Relaxed surfaces of BeZn2Si3As6 (C2)

Miller indices refer to the conventional cell with roughly a = 12.2 Å, b = 5.5 Å, c = 15.5 Å, beta = 107.6°. A slab's termination, or an adsorbate's site, needn't be the most stable one. Unless it was free, the lattice is the bulk crystal's, which may come from another functional.

A (001) slab (24 As, 4 Be, 12 Si and 8 Zn atoms), relaxed in r2SCAN:
48
Lattice="5.5113 0 0 0 12.1652 0 0 0 28.6747" pbc="T T F"
As 0.846 10.461 7.165
As 1.333 5.981 8.012
Zn 0.242 8.194 7.984
Zn 3.651 2.525 8.167
As 4.44 11.995 8.164
Si 5.364 4.175 8.815
Si 2.568 10.463 8.858
As 1.487 2.506 9.521
As 3.892 8.549 9.47
Si 2.573 6.629 9.97
Si 0.12 0.614 10.106
As 4.021 4.863 10.679
As 1.337 10.911 10.806
Be 5.424 9.137 11.233
Be 2.763 3.098 11.31
As 4.143 1.357 11.831
As 1.264 7.39 11.814
Zn 5.471 5.468 12.521
Zn 2.839 11.582 12.554
As 1.464 3.615 13.098
As 4.221 9.665 13.088
Si 0.011 1.87 13.705
Si 2.698 7.929 13.654
As 1.295 0 14.337
As 3.985 6.083 14.337
Si 2.698 4.236 15.02
Si 0.011 10.295 14.97
As 4.221 2.501 15.587
As 1.464 8.551 15.576
Zn 2.839 0.583 16.121
Zn 5.471 6.697 16.153
As 4.143 10.809 16.844
As 1.264 4.775 16.86
Be 5.424 3.028 17.442
Be 2.763 9.068 17.365
As 1.337 1.254 17.869
As 4.021 7.302 17.996
Si 0.12 11.551 18.569
Si 2.573 5.536 18.704
As 3.892 3.616 19.205
As 1.487 9.659 19.153
Si 2.568 1.702 19.817
Si 5.364 7.99 19.86
As 4.44 0.171 20.511
Zn 3.651 9.64 20.508
Zn 0.242 3.971 20.691
As 1.333 6.184 20.663
As 0.846 1.704 21.51

A (001) slab (12 As, 2 Be, 6 Si and 4 Zn atoms), relaxed in r2SCAN with the first 10 atoms held:
24
Lattice="5.5113 0 0 -2.7557 6.0826 0 0 0 28.053" pbc="T T F"
Be 2.756 3.063 11.279
As 4.103 1.33 11.869
Zn 0.01 5.464 12.493
As 1.475 3.596 13.081
Si -0.002 1.856 13.705
As 1.3 0 14.337
Si 2.753 4.227 14.97
As 4.23 2.486 15.594
Zn 2.765 0.618 16.182
As 1.347 4.753 16.806
As -1.711 4.296 7.063
Zn 3.149 2.126 7.916
As 1.569 5.968 8.153
Si -0.111 4.349 8.808
As 1.321 2.475 9.501
Si -0.004 0.605 10.093
As -1.44 4.833 10.718
Be -0.008 3.016 17.369
As 1.256 1.237 17.948
Si 2.718 5.479 18.657
As -1.399 3.54 19.125
Si 2.561 1.862 19.849
Zn 0.755 3.74 20.38
As 4.187 0.055 20.567

A (112) slab (36 As, 6 Be, 18 Si and 12 Zn atoms), relaxed in r2SCAN with the first 24 atoms held:
72
Lattice="6.6777 0 0 -0.278 18.9872 0 0 0 23.8535" pbc="T T F"
Zn 5.027 0.01 10.949
As 2.739 0.842 10.888
Si 2.729 3.201 10.921
As 0.458 3.89 10.866
Si 4.843 9.505 10.934
As 0.462 13.421 10.918
Zn 0.425 6.328 10.954
As 4.796 7.141 11.02
As 2.648 10.385 11.028
Be 2.605 12.658 10.968
Si 0.341 15.787 11.011
As 4.793 16.56 11.008
As 3.826 4.062 12.84
As 5.996 10.245 12.848
As 3.628 13.425 12.847
Si 6.04 3.219 12.858
Be 3.782 6.34 12.892
As 1.647 7.12 12.916
Si 1.546 9.489 12.921
Zn 5.954 12.68 12.918
Si 3.663 15.79 12.93
Zn 1.37 18.975 12.893
As 6.054 0.864 12.987
As 1.411 16.535 12.988
As 4.621 16.582 6.629
As 2.696 10.197 6.667
As 2.658 0.608 6.913
As 0.196 3.911 6.855
As 4.82 7.138 7.045
As 0.298 13.194 6.962
Zn -0.01 15.609 7.447
Zn 2.34 3.001 7.461
Si 0.159 6.053 7.544
Be 4.56 9.356 7.531
Si 2.378 12.238 7.548
Si 4.458 18.662 7.476
Si 1.623 0.042 8.949
As 6.099 0.918 8.901
Be 6.068 3.231 8.933
As 1.605 7.181 8.933
Zn 1.627 9.644 8.89
Zn 3.717 15.905 8.872
As 3.917 3.966 9.022
Si 3.808 6.334 9.009
As 5.93 10.27 8.984
Si 5.929 12.635 9.004
As 3.688 13.427 9.083
As 1.398 16.671 9.097
As 0.463 4.017 14.786
Si 0.431 6.373 14.83
As 4.852 7.112 14.76
As 4.871 16.592 14.813
As 2.563 10.306 14.878
Si 2.572 12.671 14.858
As 0.385 13.585 14.947
Be 0.353 15.888 14.924
Si 4.731 18.964 14.926
As 2.806 0.832 14.955
Zn 2.805 3.322 14.978
Zn 4.904 9.571 14.971
Si 3.478 6.046 16.325
Be 1.202 9.35 16.313
Si 5.729 12.29 16.332
Zn 5.66 3.035 16.429
Zn 3.334 15.605 16.387
Si 1.112 18.641 16.358
As 1.438 7.129 16.823
As 6.021 0.63 16.948
As 3.641 13.207 16.886
As 1.189 16.495 17.019
As 6.009 10.198 17.125
As 3.622 4.018 17.276

A (100) slab (24 As, 4 Be, 12 Si and 8 Zn atoms), relaxed in r2SCAN with the first 16 atoms held:
48
Lattice="5.5113 0 0 0 15.4626 0 0 0 23.7306" pbc="T T F"
As 1.347 7.981 10.826
As 1.393 0.123 10.875
Zn 2.744 2.155 10.927
Si 2.75 6.077 10.927
Si 2.753 9.889 10.881
As 1.475 11.881 10.853
Be 2.756 13.759 10.891
As 1.367 4.167 10.964
Si 0.007 0.21 12.795
As 4.252 2.198 12.841
As 4.055 9.93 12.841
Zn 0.01 11.875 12.812
As 4.044 13.817 12.766
Si 0.007 4.186 12.887
As 4.044 6.042 12.917
Zn 0.01 7.984 12.871
As 1.445 4.067 6.765
As 1.013 11.753 6.776
As 1.196 0.283 6.908
As 1.061 7.786 6.872
Zn 2.368 13.62 7.413
Si 2.331 6.074 7.543
Zn 2.296 9.825 7.46
Si 2.432 2.127 7.557
Zn 0.046 4.15 8.885
Be 0.028 7.983 8.95
Si 0.07 11.796 8.894
Si 0.003 0.113 8.951
As 4.227 2.115 8.957
As 4.153 6.136 9.01
As 4.217 9.828 8.999
As 4.124 13.688 9.061
As 1.399 0.237 14.751
As 1.413 4.237 14.792
Be 2.743 6.067 14.793
As 1.547 7.966 14.809
Si 2.746 10.014 14.805
As 1.364 11.906 14.841
Si 2.823 13.79 14.842
Zn 2.863 2.212 14.883
Si 5.176 8.039 16.083
Be 5.159 11.946 16.202
Si 5.105 4.152 16.259
Zn 5.079 0.298 16.364
As 4.117 9.997 16.731
As 4.005 6.15 16.77
As 3.947 13.686 16.851
As 4.033 2.387 17.123

A (001) slab with H added as an adsorbate (24 As, 4 Be, 1 H, 12 Si and 8 Zn atoms, net moment 1 μB), relaxed in r2SCAN with the first 37 atoms held:
49
Lattice="5.5113 0 0 0 12.1652 0 0 0 28.6747" pbc="T T F"
As 0.846 10.461 5.915
Zn 0.242 8.194 6.734
As 1.333 5.981 6.762
Zn 3.651 2.525 6.917
As 4.44 11.995 6.914
Si 5.364 4.175 7.565
Si 2.568 10.463 7.608
As 3.892 8.549 8.22
As 1.487 2.506 8.271
Si 2.573 6.629 8.72
Si 0.12 0.614 8.856
As 4.021 4.863 9.429
As 1.337 10.911 9.556
Be 5.424 9.137 9.983
Be 2.763 3.098 10.06
As 4.143 1.357 10.581
As 1.264 7.39 10.564
Zn 5.471 5.468 11.271
Zn 2.839 11.582 11.304
As 1.464 3.615 11.848
As 4.221 9.665 11.838
Si 2.698 7.929 12.404
Si 0.011 1.87 12.455
As 1.295 0 13.087
As 3.985 6.083 13.087
Si 0.011 10.295 13.72
Si 2.698 4.236 13.77
As 4.221 2.501 14.337
As 1.464 8.551 14.326
Zn 2.839 0.583 14.871
Zn 5.471 6.697 14.903
As 1.264 4.775 15.61
As 4.143 10.809 15.594
Be 2.763 9.068 16.115
Be 5.424 3.028 16.192
As 1.337 1.254 16.619
As 4.021 7.302 16.746
Si 0.014 11.585 17.331
Si 2.666 5.469 17.404
As 1.288 9.607 17.794
As 4.049 3.614 17.913
Si 5.491 7.74 18.543
Si 2.676 1.773 18.551
Zn 2.819 10.677 19.176
As 4.405 0.207 19.288
As 1.507 6.142 19.356
Zn 0.377 3.99 19.451
H 4.738 8.25 19.731
As 1.421 2.096 20.481

A (001) slab with H added as an adsorbate (24 As, 4 Be, 1 H, 12 Si and 8 Zn atoms, net moment 0.3 μB), relaxed in r2SCAN with the first 37 atoms held:
49
Lattice="5.5113 0 0 0 12.1652 0 0 0 28.6747" pbc="T T F"
As 0.846 10.461 5.915
Zn 0.242 8.194 6.734
As 1.333 5.981 6.762
Zn 3.651 2.525 6.917
As 4.44 11.995 6.914
Si 5.364 4.175 7.565
Si 2.568 10.463 7.608
As 3.892 8.549 8.22
As 1.487 2.506 8.271
Si 2.573 6.629 8.72
Si 0.12 0.614 8.856
As 4.021 4.863 9.429
As 1.337 10.911 9.556
Be 5.424 9.137 9.983
Be 2.763 3.098 10.06
As 4.143 1.357 10.581
As 1.264 7.39 10.564
Zn 5.471 5.468 11.271
Zn 2.839 11.582 11.304
As 1.464 3.615 11.848
As 4.221 9.665 11.838
Si 2.698 7.929 12.404
Si 0.011 1.87 12.455
As 1.295 0 13.087
As 3.985 6.083 13.087
Si 0.011 10.295 13.72
Si 2.698 4.236 13.77
As 4.221 2.501 14.337
As 1.464 8.551 14.326
Zn 2.839 0.583 14.871
Zn 5.471 6.697 14.903
As 1.264 4.775 15.61
As 4.143 10.809 15.594
Be 2.763 9.068 16.115
Be 5.424 3.028 16.192
As 1.337 1.254 16.619
As 4.021 7.302 16.746
Si 0.08 11.555 17.342
Si 2.637 5.49 17.445
As 4.04 3.583 17.918
As 1.425 9.638 17.856
Si 2.708 1.673 18.537
Si 5.377 7.993 18.578
Zn 3.588 9.763 19.091
As 4.323 12.134 19.231
Zn 0.367 4.077 19.433
As 1.39 6.28 19.366
As 1.453 2.172 20.469
H 2.645 2.929 21.051

A (001) slab with H added as an adsorbate (24 As, 4 Be, 1 H, 12 Si and 8 Zn atoms, net moment 0.1 μB), relaxed in r2SCAN with the first 37 atoms held:
49
Lattice="5.5113 0 0 0 12.1652 0 0 0 28.6747" pbc="T T F"
As 0.846 10.461 5.915
Zn 0.242 8.194 6.734
As 1.333 5.981 6.762
Zn 3.651 2.525 6.917
As 4.44 11.995 6.914
Si 5.364 4.175 7.565
Si 2.568 10.463 7.608
As 3.892 8.549 8.22
As 1.487 2.506 8.271
Si 2.573 6.629 8.72
Si 0.12 0.614 8.856
As 4.021 4.863 9.429
As 1.337 10.911 9.556
Be 5.424 9.137 9.983
Be 2.763 3.098 10.06
As 4.143 1.357 10.581
As 1.264 7.39 10.564
Zn 5.471 5.468 11.271
Zn 2.839 11.582 11.304
As 1.464 3.615 11.848
As 4.221 9.665 11.838
Si 2.698 7.929 12.404
Si 0.011 1.87 12.455
As 1.295 0 13.087
As 3.985 6.083 13.087
Si 0.011 10.295 13.72
Si 2.698 4.236 13.77
As 4.221 2.501 14.337
As 1.464 8.551 14.326
Zn 2.839 0.583 14.871
Zn 5.471 6.697 14.903
As 1.264 4.775 15.61
As 4.143 10.809 15.594
Be 2.763 9.068 16.115
Be 5.424 3.028 16.192
As 1.337 1.254 16.619
As 4.021 7.302 16.746
Si 2.642 5.505 17.409
Si 0.108 11.524 17.352
As 3.957 3.612 17.907
As 1.504 9.673 17.963
Si 2.642 1.703 18.538
Si 5.495 7.918 18.538
As 4.51 0.236 19.323
As 1.444 6.17 19.332
Zn 0.312 4.005 19.404
As 0.888 1.766 20.201
Zn 3.876 8.583 20.171
H 3.101 8.941 21.432

A (001) slab with H added as an adsorbate (24 As, 4 Be, 1 H, 12 Si and 8 Zn atoms, net moment 1 μB), relaxed in r2SCAN with the first 37 atoms held:
49
Lattice="5.5113 0 0 0 12.1652 0 0 0 28.6747" pbc="T T F"
As 0.846 10.461 5.915
Zn 0.242 8.194 6.734
As 1.333 5.981 6.762
Zn 3.651 2.525 6.917
As 4.44 11.995 6.914
Si 5.364 4.175 7.565
Si 2.568 10.463 7.608
As 3.892 8.549 8.22
As 1.487 2.506 8.271
Si 2.573 6.629 8.72
Si 0.12 0.614 8.856
As 4.021 4.863 9.429
As 1.337 10.911 9.556
Be 5.424 9.137 9.983
Be 2.763 3.098 10.06
As 4.143 1.357 10.581
As 1.264 7.39 10.564
Zn 5.471 5.468 11.271
Zn 2.839 11.582 11.304
As 1.464 3.615 11.848
As 4.221 9.665 11.838
Si 2.698 7.929 12.404
Si 0.011 1.87 12.455
As 1.295 0 13.087
As 3.985 6.083 13.087
Si 0.011 10.295 13.72
Si 2.698 4.236 13.77
As 4.221 2.501 14.337
As 1.464 8.551 14.326
Zn 2.839 0.583 14.871
Zn 5.471 6.697 14.903
As 1.264 4.775 15.61
As 4.143 10.809 15.594
Be 2.763 9.068 16.115
Be 5.424 3.028 16.192
As 1.337 1.254 16.619
As 4.021 7.302 16.746
Si 2.646 5.511 17.389
Si 0.069 11.556 17.361
As 4.062 3.673 17.926
As 1.374 9.61 17.93
Si 2.689 1.808 18.534
Si 5.328 7.945 18.605
As 4.36 0.204 19.243
As 1.407 6.293 19.33
H 3.365 11.216 19.321
Zn 3.086 8.318 19.372
Zn 0.379 4.024 19.506
As 1.528 2.208 20.52
